Relaxed point defects in Sc4Hf3O12 (P-1)

Each is one defect in a periodic cell, named by the atoms that it adds and removes. Nearby atoms may have rearranged, and its site needn't be the most stable one. Unless it was free, the lattice is the bulk crystal's, which may come from another functional.

Pt in place of one Sc atom (Hf18O72PtSc23, charge +3), loosely relaxed in r2SCAN:
114
Lattice="-7.1892 6.068 -0.0024 1.984 2.3596 -11.8184 -4.0895 -12.127 0.0025" pbc="T T T"
O -1.629 -1.35 -11.454
O -2.79 -8.755 -11.383
O -3.873 -2.785 -11.419
O -7.861 -1.046 -11.414
O -4.95 3.293 -11.368
O -2.726 4.764 -11.382
Sc -5.749 -1.936 -11.175
Sc -0.662 4.141 -11.172
Sc 0.418 -1.846 -11.134
O -5.943 -4.448 -10.758
O -7.023 1.451 -10.781
O -0.76 1.612 -10.764
Hf -4.855 1.296 -10.654
Hf 1.281 1.304 -10.697
Hf -3.91 -4.798 -10.612
O -4.471 -0.587 -10.012
O -3.47 -6.635 -9.906
O -5.501 5.523 -9.94
Sc -2.707 -1.76 -9.71
Sc -3.723 4.317 -9.656
Sc -1.72 -7.79 -9.642
O -2.451 -3.857 -9.446
O -8.638 -3.841 -9.417
O -3.485 2.203 -9.431
O -6.469 -2.237 -9.255
O -0.22 -2.299 -9.208
O -1.315 3.797 -9.191
Hf -6.712 -4.251 -8.862
Hf -1.547 1.797 -8.865
Hf -0.577 -4.263 -8.792
O -4.716 -4.73 -8.458
O -8.065 -0.206 -8.457
O -1.889 -0.228 -8.514
O -5.757 1.311 -8.52
O -6.992 -6.268 -8.442
O 0.405 1.299 -8.415
Sc -5.516 -0.787 -8.081
Sc -6.509 5.289 -8.057
Sc -4.506 -6.843 -8.039
O -2.695 -8.008 -7.778
O -3.731 -1.937 -7.807
O -4.746 4.123 -7.776
Sc -9.578 -3.845 -7.041
Sc -3.452 -3.817 -6.997
Sc -4.468 2.229 -7.035
O -7.441 -4.083 -6.945
O -1.293 -4.128 -6.904
O -2.332 1.914 -6.95
Hf -8.707 -0.633 -6.556
Hf -2.537 -0.579 -6.593
Hf -7.643 -6.698 -6.535
O -6.649 -1.312 -6.396
O -0.495 -1.276 -6.389
O -4.41 0.195 -6.383
O -5.615 -7.387 -6.345
O -3.368 -5.872 -6.339
O -5.407 6.254 -6.34
O -3.876 -9.946 -5.47
O -5.993 2.174 -5.486
O -4.905 -3.894 -5.44
O -8.815 -2.395 -5.424
O -2.659 -2.366 -5.445
O -3.69 3.639 -5.43
Hf -6.769 -3.075 -5.256
Hf -0.615 -2.998 -5.261
Hf -1.661 2.951 -5.247
O -1.85 0.422 -4.867
Sc -4.832 -5.942 -4.779
O -6.973 -5.658 -4.843
Sc -5.858 0.135 -4.823
Sc 0.285 0.149 -4.814
O -8.039 0.271 -4.801
O -4.543 -7.831 -4.006
O -5.57 -1.746 -4.032
O -6.61 4.334 -4.03
Sc -2.781 -9.009 -3.816
Sc -3.802 -2.909 -3.76
Sc -4.849 3.143 -3.756
O -9.738 -4.988 -3.362
O -4.58 1.055 -3.416
O -3.529 -5.006 -3.294
O -7.424 -3.463 -3.341
O -1.227 -3.494 -3.341
O -2.25 2.567 -3.309
Hf -8.715 0.621 -2.965
Hf -2.632 0.551 -2.955
Hf -7.752 -5.484 -2.94
O -7.99 -7.492 -2.598
O -2.86 -1.449 -2.614
O -9.024 -1.47 -2.531
O -0.688 0.195 -2.351
O -5.83 -5.902 -2.338
O -6.84 0.152 -2.339
Sc -5.628 -7.987 -2.134
Sc -6.527 -1.949 -2.143
Sc -7.587 4.141 -2.116
O -4.823 -3.149 -1.874
O -5.849 2.909 -1.872
O -3.65 -9.068 -1.816
Hf -10.575 -4.996 -1.142
Hf -4.413 -5.002 -1.14
O -3.398 0.75 -1.059
Hf -5.441 1.068 -1.095
O -2.35 -5.628 -0.988
O -8.541 -5.213 -1.044
Sc -8.638 -7.898 -0.619
Sc -3.497 -1.794 -0.641
Pt -9.659 -1.718 -0.622
O -7.715 -2.361 -0.46
O -6.578 -8.476 -0.393
O -4.351 -7.08 -0.414
O -1.441 -2.436 -0.432
O -5.422 -1.003 -0.398
O -6.439 5.122 -0.445

Pt in place of one Sc atom (Hf18O72PtSc23, charge -1), loosely relaxed in r2SCAN:
114
Lattice="-7.1892 6.068 -0.0024 1.984 2.3596 -11.8184 -4.0895 -12.127 0.0025" pbc="T T T"
O -2.867 -8.825 -11.388
O -3.864 -2.697 -11.367
O -7.81 -1.406 -11.365
O -1.678 -1.296 -11.361
O -4.847 3.379 -11.404
O -2.701 4.816 -11.375
Sc -0.66 4.194 -11.18
Sc -5.745 -1.963 -11.132
Sc 0.369 -1.995 -11.131
Hf -3.795 -4.775 -10.791
O -5.861 -4.465 -10.725
Hf -4.901 1.333 -10.696
Hf 1.235 1.268 -10.701
O -0.818 1.563 -10.746
O -6.839 1.859 -10.708
O -3.459 -6.605 -9.941
O -4.49 -0.532 -9.921
O -5.549 5.494 -9.921
Sc -1.739 -7.826 -9.686
Sc -2.717 -1.752 -9.671
Sc -3.772 4.333 -9.703
O -8.624 -3.864 -9.44
O -2.483 -3.885 -9.442
O -3.521 2.229 -9.413
O -6.382 -2.28 -9.169
O -1.278 3.8 -9.189
O -0.354 -2.234 -9.115
Hf -6.68 -4.267 -8.859
Hf -7.727 1.807 -8.906
Hf -1.578 1.814 -8.866
O -7.039 -6.277 -8.478
O -8.063 -0.216 -8.502
O -1.931 -0.187 -8.451
O -5.779 1.29 -8.369
O 0.386 1.317 -8.414
O -4.765 -4.765 -8.304
Sc -5.483 -0.778 -8.05
Sc -4.47 -6.83 -8.043
Sc -6.546 5.29 -8.049
O -2.692 -8.005 -7.781
O -3.718 -1.957 -7.767
O -4.779 4.122 -7.779
Sc -3.43 -3.852 -7.009
Sc -9.584 -3.831 -7.029
Sc -4.464 2.227 -7.039
O -7.46 -4.098 -6.947
O -1.286 -4.135 -6.948
O -2.329 1.974 -6.944
Hf -7.661 -6.68 -6.569
Hf -8.671 -0.593 -6.572
Hf -2.526 -0.636 -6.553
O -5.624 -7.361 -6.383
O -6.648 -1.305 -6.379
O -0.488 -1.315 -6.363
O -3.339 -5.892 -6.318
O -4.371 0.18 -6.334
O -5.425 6.258 -6.341
O -3.894 -9.959 -5.468
O -4.923 -3.883 -5.459
O -5.927 2.176 -5.473
O -3.691 3.683 -5.454
O -8.817 -2.394 -5.447
O -2.64 -2.413 -5.433
Hf -6.774 -3.073 -5.257
Hf -0.598 -3.102 -5.261
Hf -1.663 2.994 -5.263
O -7.001 -5.655 -4.883
O -7.98 0.414 -4.867
O -1.844 0.38 -4.863
Sc -4.851 -5.914 -4.765
Sc -5.861 0.139 -4.795
Sc 0.281 0.112 -4.783
O -4.561 -7.819 -4.048
O -5.555 -1.746 -4.039
O -6.572 4.301 -4.041
Sc -2.814 -8.994 -3.798
Sc -3.787 -2.931 -3.758
Sc -4.79 3.132 -3.763
O -9.702 -5.009 -3.372
O -3.508 -5.012 -3.435
O -1.219 -3.484 -3.356
O -4.566 1.036 -3.4
O -2.313 2.564 -3.381
O -7.353 -3.485 -3.345
Hf -7.717 -5.481 -2.953
Hf -1.558 -5.494 -2.926
Hf -2.603 0.551 -2.943
O -7.925 -7.5 -2.652
O -9.033 -1.43 -2.74
O -2.896 -1.439 -2.619
O -5.773 -5.835 -2.471
O -0.666 0.106 -2.395
O -6.815 0.158 -2.36
Sc -5.603 -7.953 -2.145
Sc -6.5 -1.941 -2.13
Sc -7.59 4.08 -2.12
O -4.009 -9.294 -1.906
O -4.798 -3.154 -1.878
O -5.8 2.934 -1.889
Hf -10.549 -5.056 -1.147
O -2.316 -5.105 -1.117
Hf -4.354 -5.022 -1.116
Pt -9.448 -2.532 -1.092
O -3.359 0.801 -1.061
Hf -5.407 1.095 -1.108
O -8.473 -5.461 -1.041
Sc -8.605 -7.808 -0.65
Sc -3.501 -1.852 -0.627
O -4.506 -6.981 -0.52
O -6.605 -8.496 -0.444
O -7.557 -2.412 -0.392
O -1.448 -2.413 -0.421
O -5.394 -0.96 -0.426
O -6.454 5.084 -0.419

Pt in place of one Sc atom (Hf18O72PtSc23, charge -3), loosely relaxed in r2SCAN:
114
Lattice="-7.1892 6.068 -0.0024 1.984 2.3596 -11.8184 -4.0895 -12.127 0.0025" pbc="T T T"
O -2.85 -8.813 -11.454
O -3.861 -2.73 -11.351
O -7.823 -1.285 -11.391
O -1.68 -1.251 -11.369
O -4.92 3.317 -11.43
O -2.717 4.773 -11.418
Sc -5.763 -1.899 -11.155
Sc 0.392 -1.875 -11.164
Sc -0.655 4.117 -11.19
O -5.87 -4.515 -10.763
O -6.933 1.607 -10.766
O -0.836 1.679 -10.804
Hf -3.847 -4.812 -10.685
Hf -4.87 1.305 -10.697
Hf 1.263 1.291 -10.745
O -3.397 -6.652 -9.974
O -5.496 5.471 -10.02
O -4.472 -0.539 -9.921
O -8.486 -3.851 -9.685
Sc -8.828 -1.795 -9.657
Sc -2.718 -1.744 -9.677
Sc -3.754 4.31 -9.701
O -2.421 -3.863 -9.481
O -3.445 2.215 -9.505
O -6.366 -2.283 -9.189
O -0.244 -2.248 -9.186
O -1.306 3.848 -9.217
Hf -6.699 -4.283 -8.868
Hf -7.706 1.819 -8.873
O 0.502 1.26 -8.778
Hf -1.519 1.852 -8.794
O -7.098 -6.257 -8.557
O -4.669 -4.805 -8.463
O -7.897 -0.212 -8.483
O -1.891 -0.177 -8.469
O -5.721 1.357 -8.452
Sc -4.342 -6.91 -8.056
Sc -5.53 -0.752 -8.059
Sc -6.503 5.311 -8.02
O -2.582 -7.906 -7.81
O -3.711 -1.968 -7.796
O -4.748 4.142 -7.821
O -1.307 -4.121 -6.979
Sc -3.449 -3.853 -7.008
Sc -4.522 2.289 -7.011
O -7.246 -4.266 -6.919
Pt 0.397 1.928 -6.893
O -2.534 1.977 -6.927
Hf -7.643 -6.504 -6.58
Hf -8.663 -0.67 -6.574
Hf -2.528 -0.644 -6.575
O -5.622 -7.261 -6.409
O -6.64 -1.355 -6.389
O -0.518 -1.428 -6.418
O -4.424 0.142 -6.362
O -3.318 -5.864 -6.309
O -5.415 6.057 -6.18
O -5.939 2.174 -5.47
O -4.9 -3.855 -5.445
O -2.664 -2.442 -5.436
Hf -1.675 3.09 -5.359
O -3.686 3.78 -5.424
Hf -6.847 -3.132 -5.269
O -8.755 -2.258 -5.294
Hf -0.641 -3.15 -5.241
O -4.002 -9.977 -4.937
O -1.9 0.242 -4.862
O -7.985 0.498 -4.874
Sc -4.811 -5.895 -4.809
O -6.932 -5.619 -4.795
Sc -5.863 0.113 -4.804
Sc 0.271 0.081 -4.775
O -4.557 -7.726 -4.018
O -5.619 -1.775 -4.024
O -6.631 4.251 -4.032
Sc -3.826 -2.917 -3.757
Sc -4.79 3.147 -3.791
Sc -2.682 -9.009 -3.697
O -3.551 -5.01 -3.373
O -4.583 1.042 -3.432
O -2.318 2.585 -3.412
O -9.68 -5.087 -3.263
O -7.468 -3.493 -3.306
O -1.289 -3.48 -3.307
Hf -2.603 0.574 -2.989
Hf -7.715 -5.525 -2.904
Hf -1.582 -5.497 -2.94
O -7.994 -7.513 -2.602
O -2.957 -1.414 -2.624
O -9.026 -1.408 -2.543
O -0.697 0.144 -2.388
O -6.838 0.161 -2.385
O -5.811 -5.907 -2.277
Sc -5.527 -8.026 -2.16
Sc -6.591 -1.947 -2.128
Sc -7.571 4.113 -2.141
O -3.777 -9.214 -1.871
O -4.841 -3.164 -1.87
O -5.834 2.899 -1.908
O -2.337 -5.226 -1.059
Hf -10.524 -5.007 -1.143
Hf -4.393 -4.983 -1.085
O -3.39 0.806 -1.105
Hf -5.432 1.077 -1.137
O -8.461 -5.297 -1.005
Sc -8.608 -7.887 -0.629
Sc -9.669 -1.823 -0.6
Sc -3.515 -1.774 -0.636
O -1.472 -2.397 -0.452
O -5.419 -0.966 -0.455
O -6.421 5.08 -0.522
O -6.55 -8.511 -0.445
O -4.35 -7.026 -0.413
O -7.595 -2.43 -0.408

Pt in place of one Sc atom (Hf18O72PtSc23, charge -2, atomic moments summing to 0.9 μB), loosely relaxed in r2SCAN:
114
Lattice="-7.1892 6.068 -0.0024 1.984 2.3596 -11.8184 -4.0895 -12.127 0.0025" pbc="T T T"
O -2.865 -8.819 -11.461
O -7.836 -1.288 -11.39
O -1.672 -1.256 -11.373
O -4.912 3.305 -11.402
O -2.723 4.768 -11.406
O -3.852 -2.732 -11.35
Sc -5.76 -1.904 -11.152
Sc 0.39 -1.89 -11.174
Sc -0.665 4.122 -11.192
O -5.869 -4.501 -10.766
Hf 1.259 1.287 -10.756
O -6.93 1.584 -10.755
O -0.847 1.657 -10.798
Hf -3.848 -4.81 -10.682
Hf -4.869 1.286 -10.688
O -3.419 -6.658 -9.956
O -5.523 5.466 -10.011
O -4.438 -0.546 -9.913
O -8.484 -3.849 -9.708
Sc -8.859 -1.803 -9.686
Sc -2.683 -1.753 -9.674
Sc -3.763 4.308 -9.691
O -2.435 -3.869 -9.463
O -3.465 2.199 -9.436
O -6.376 -2.264 -9.184
O -0.264 -2.275 -9.199
O -1.329 3.846 -9.213
Hf -6.707 -4.27 -8.872
Hf -7.719 1.785 -8.866
O 0.527 1.302 -8.774
Hf -1.508 1.857 -8.803
O -7.111 -6.253 -8.552
O -4.683 -4.793 -8.464
O -8.048 -0.232 -8.479
O -1.811 -0.178 -8.424
O -5.746 1.308 -8.423
Sc -4.402 -6.882 -8.059
Sc -6.537 5.3 -8.066
Sc -5.472 -0.785 -8.043
O -2.676 -8.023 -7.792
O -3.687 -1.969 -7.794
O -4.774 4.152 -7.799
O -1.291 -4.098 -6.972
Sc -3.43 -3.865 -7.024
Sc -4.483 2.276 -7.028
Pt -3.491 -9.926 -6.942
O -7.269 -4.252 -6.93
O -2.439 2.01 -6.904
Hf -7.7 -6.467 -6.594
Hf -8.672 -0.694 -6.553
Hf -2.509 -0.682 -6.549
O -5.665 -7.208 -6.404
O -6.637 -1.354 -6.4
O -0.489 -1.404 -6.395
O -4.382 0.146 -6.359
O -3.32 -5.883 -6.336
O -5.518 6.189 -6.277
O -4.898 -3.858 -5.463
O -5.919 2.164 -5.481
O -2.651 -2.453 -5.431
O -3.702 3.816 -5.427
Hf -6.844 -3.15 -5.265
O -8.758 -2.288 -5.306
Hf -1.68 3.155 -5.32
Hf -0.611 -3.146 -5.248
O -4.008 -9.973 -4.983
O -1.868 0.237 -4.857
O -7.989 0.458 -4.886
Sc -4.826 -5.878 -4.815
O -6.971 -5.579 -4.807
Sc -5.859 0.104 -4.817
Sc 0.269 0.072 -4.72
O -4.576 -7.72 -4.025
O -5.624 -1.785 -4.029
O -6.589 4.254 -4.028
Sc -3.832 -2.92 -3.763
Sc -4.766 3.131 -3.78
Sc -2.676 -9.024 -3.692
O -3.539 -5.004 -3.393
O -4.577 1.024 -3.439
O -2.335 2.588 -3.42
O -9.68 -5.088 -3.276
O -7.482 -3.486 -3.298
O -1.241 -3.493 -3.316
Hf -2.607 0.559 -2.985
Hf -7.71 -5.519 -2.891
Hf -1.578 -5.501 -2.946
O -7.975 -7.51 -2.592
O -9.031 -1.414 -2.551
O -2.953 -1.423 -2.634
O -0.686 0.136 -2.405
O -6.837 0.156 -2.375
O -5.798 -5.901 -2.3
Sc -5.532 -8.021 -2.146
Sc -6.592 -1.95 -2.124
Sc -7.552 4.098 -2.14
O -3.78 -9.221 -1.883
O -4.839 -3.166 -1.872
O -5.814 2.891 -1.904
O -2.339 -5.247 -1.061
Hf -10.531 -5.01 -1.139
Hf -4.393 -4.984 -1.085
O -3.39 0.796 -1.102
Hf -5.434 1.066 -1.125
O -8.468 -5.285 -1.007
Sc -8.609 -7.89 -0.624
Sc -9.669 -1.822 -0.603
Sc -3.516 -1.784 -0.643
O -1.466 -2.404 -0.459
O -6.423 5.077 -0.525
O -6.553 -8.519 -0.438
O -4.359 -7.034 -0.417
O -7.595 -2.436 -0.4
O -5.417 -0.973 -0.437

Pt in place of one Sc atom (Hf18O72PtSc23, charge +2, atomic moments summing to 0.9 μB), loosely relaxed in r2SCAN:
114
Lattice="-7.1892 6.068 -0.0024 1.984 2.3596 -11.8184 -4.0895 -12.127 0.0025" pbc="T T T"
O -2.864 -8.793 -11.473
O -3.864 -2.732 -11.364
O -7.838 -1.275 -11.404
O -1.668 -1.275 -11.373
O -2.72 4.785 -11.36
O -4.912 3.339 -11.34
Sc -5.763 -1.878 -11.188
Sc 0.363 -1.903 -11.168
Sc -0.649 4.172 -11.169
O -5.903 -4.474 -10.788
Hf 1.325 1.28 -10.84
Hf -3.845 -4.78 -10.693
Hf -4.894 1.285 -10.679
O -0.719 1.529 -10.663
O -6.951 1.591 -10.748
O -3.442 -6.631 -9.891
O -4.451 -0.543 -9.915
O -5.569 5.558 -9.908
Sc -1.682 -7.849 -9.74
O -8.558 -3.865 -9.676
Sc -2.7 -1.744 -9.676
Sc -3.806 4.341 -9.679
O -2.48 -3.864 -9.39
O -3.488 2.226 -9.389
O -6.4 -2.264 -9.204
O -0.271 -2.287 -9.175
O -1.261 3.798 -9.174
Hf -6.71 -4.25 -8.96
Hf -7.726 1.782 -8.877
Hf -1.582 1.839 -8.842
O -7.007 -6.267 -8.453
O -8.096 -0.234 -8.504
O -4.759 -4.744 -8.425
O -1.775 -0.198 -8.425
O -5.76 1.296 -8.42
O 0.494 1.398 -8.189
Sc -4.525 -6.811 -8.051
Sc -5.466 -0.806 -8.046
Sc -6.599 5.284 -8.049
O -3.682 -1.934 -7.784
O -2.636 -8.11 -7.706
O -4.808 4.176 -7.735
O -7.65 -4.043 -7.055
Sc -3.411 -3.848 -7.066
Sc -4.484 2.225 -7.042
O -1.266 -4.216 -6.915
O -2.351 1.995 -6.93
Pt -9.64 -3.811 -6.823
Hf -7.663 -6.649 -6.559
Hf -8.638 -0.569 -6.584
Hf -2.504 -0.635 -6.542
O -5.653 -7.327 -6.355
O -3.352 -5.916 -6.385
O -6.661 -1.36 -6.388
O -4.371 0.173 -6.358
O -0.46 -1.323 -6.336
O -5.429 6.357 -6.22
O -3.948 -9.943 -5.535
O -4.911 -3.896 -5.534
O -2.626 -2.422 -5.459
O -5.925 2.15 -5.467
O -8.841 -2.5 -5.433
O -3.701 3.729 -5.426
Hf -0.589 -3.101 -5.261
Hf -6.742 -3.127 -5.211
Hf -1.738 3.032 -5.246
O -6.972 -5.504 -4.921
O -1.863 0.403 -4.857
Sc -4.811 -5.912 -4.801
Sc -5.839 0.1 -4.8
O -7.977 0.308 -4.836
Sc 0.233 0.1 -4.654
O -4.571 -7.832 -4.043
O -5.553 -1.796 -4.05
O -6.565 4.283 -4.033
Sc -3.75 -2.927 -3.76
Sc -2.803 -8.944 -3.686
Sc -4.795 3.107 -3.736
O -9.699 -4.955 -3.378
O -3.516 -5.012 -3.428
O -1.223 -3.512 -3.368
O -4.578 1.005 -3.382
O -7.372 -3.461 -3.304
O -2.346 2.582 -3.348
Hf -7.716 -5.475 -2.944
Hf -2.62 0.546 -2.928
Hf -8.743 0.553 -2.93
O -7.978 -7.478 -2.627
O -9.07 -1.435 -2.616
O -2.859 -1.445 -2.62
O -0.643 0.15 -2.471
O -5.789 -5.887 -2.386
O -6.833 0.134 -2.313
Sc -7.579 4.09 -2.164
Sc -5.566 -7.995 -2.121
Sc -6.517 -1.958 -2.094
O -3.818 -9.198 -1.874
O -4.769 -3.14 -1.868
O -5.806 2.892 -1.882
Hf -10.535 -4.971 -1.164
O -8.479 -5.252 -1.074
O -2.352 -5.303 -1.051
Hf -4.398 -4.985 -1.096
Hf -5.432 1.057 -1.076
O -3.373 0.731 -1.024
Sc -8.618 -7.886 -0.661
Sc -9.67 -1.783 -0.624
Sc -3.493 -1.803 -0.62
O -1.433 -2.45 -0.469
O -6.434 5.098 -0.55
O -6.572 -8.498 -0.415
O -4.387 -7.028 -0.411
O -7.6 -2.4 -0.412
O -5.389 -0.971 -0.373

Pt in place of one Sc atom (Hf18O72PtSc23, charge +1), loosely relaxed in r2SCAN:
114
Lattice="-7.1892 6.068 -0.0024 1.984 2.3596 -11.8184 -4.0895 -12.127 0.0025" pbc="T T T"
O -3.88 -2.705 -11.421
O -1.671 -1.286 -11.402
O -4.918 3.322 -11.379
O -2.747 4.794 -11.39
O -2.892 -8.771 -11.289
O -7.926 -1.357 -11.321
Sc 0.376 -1.907 -11.184
Sc -0.74 4.187 -11.204
Sc -5.777 -1.913 -11.133
O -5.913 -4.463 -10.766
O -6.955 1.55 -10.764
O -0.805 1.574 -10.76
Hf -3.864 -4.698 -10.747
Hf -4.894 1.276 -10.712
Hf 1.249 1.272 -10.668
O -3.415 -6.482 -9.909
O -4.418 -0.521 -9.933
O -5.5 5.52 -9.921
Pt -1.947 -7.806 -9.736
Sc -2.701 -1.732 -9.69
Sc -3.759 4.304 -9.674
O -2.468 -3.826 -9.466
O -8.51 -3.747 -9.535
O -3.504 2.192 -9.424
O -0.225 -2.321 -9.196
O -1.314 3.816 -9.227
O -6.138 -2.311 -9.137
Hf -6.649 -4.219 -8.852
Hf -7.742 1.768 -8.905
Hf -1.562 1.812 -8.875
O -8.141 -0.352 -8.558
O -1.799 -0.217 -8.463
O 0.457 1.339 -8.484
O -6.976 -6.273 -8.448
O -4.712 -4.744 -8.395
O -5.799 1.27 -8.389
Sc -6.549 5.274 -8.066
Sc -4.576 -6.806 -8.038
Sc -5.413 -0.796 -8.028
O -2.808 -8.032 -7.879
O -3.636 -1.933 -7.764
O -4.754 4.115 -7.78
O -1.294 -4.23 -6.964
O -7.484 -4.085 -6.959
Sc -9.603 -3.836 -7.01
Sc -3.427 -3.847 -7.018
Sc -4.468 2.214 -7.028
O -2.311 1.941 -6.95
Hf -7.66 -6.7 -6.554
Hf -8.691 -0.591 -6.573
Hf -2.478 -0.629 -6.558
O -5.631 -7.389 -6.359
O -0.473 -1.357 -6.38
O -6.653 -1.282 -6.39
O -5.432 6.25 -6.364
O -3.377 -5.914 -6.335
O -4.345 0.176 -6.323
O -3.878 -9.963 -5.47
O -4.935 -3.888 -5.478
O -8.857 -2.357 -5.491
O -5.942 2.163 -5.472
O -2.631 -2.429 -5.437
O -3.691 3.653 -5.436
Hf -6.788 -3.064 -5.278
Hf -0.617 -3.128 -5.246
Hf -1.656 2.962 -5.243
O -6.989 -5.664 -4.871
O -8.008 0.406 -4.868
Sc -4.851 -5.936 -4.771
Sc -5.864 0.129 -4.799
Sc 0.298 0.112 -4.802
O -1.822 0.39 -4.847
O -4.543 -7.837 -4.029
O -5.591 -1.763 -4.04
O -6.624 4.296 -4.035
Sc -2.756 -8.992 -3.755
Sc -3.815 -2.918 -3.769
Sc -4.841 3.139 -3.754
O -9.734 -5.034 -3.361
O -3.551 -5.008 -3.383
O -7.466 -3.475 -3.388
O -4.589 1.043 -3.38
O -1.238 -3.504 -3.332
O -2.295 2.57 -3.335
Hf -7.733 -5.504 -2.95
Hf -1.576 -5.513 -2.945
Hf -2.62 0.549 -2.943
O -8.04 -7.486 -2.614
O -9.057 -1.437 -2.617
O -2.89 -1.446 -2.62
O -5.807 -5.911 -2.394
O -6.848 0.138 -2.366
O -0.717 0.155 -2.299
Sc -5.532 -8.024 -2.129
Sc -6.593 -1.967 -2.129
Sc -7.616 4.11 -2.122
O -3.768 -9.217 -1.861
O -4.832 -3.148 -1.891
O -5.861 2.914 -1.875
O -2.341 -5.302 -1.056
O -8.495 -5.233 -1.062
Hf -10.532 -5.006 -1.139
Hf -4.39 -4.981 -1.148
Hf -5.458 1.067 -1.126
O -3.399 0.773 -1.049
Sc -8.655 -7.867 -0.632
Sc -9.685 -1.802 -0.641
Sc -3.521 -1.812 -0.638
O -4.389 -7.021 -0.453
O -6.587 -8.485 -0.424
O -7.648 -2.458 -0.422
O -1.447 -2.418 -0.405
O -5.431 -0.981 -0.433
O -6.457 5.121 -0.417
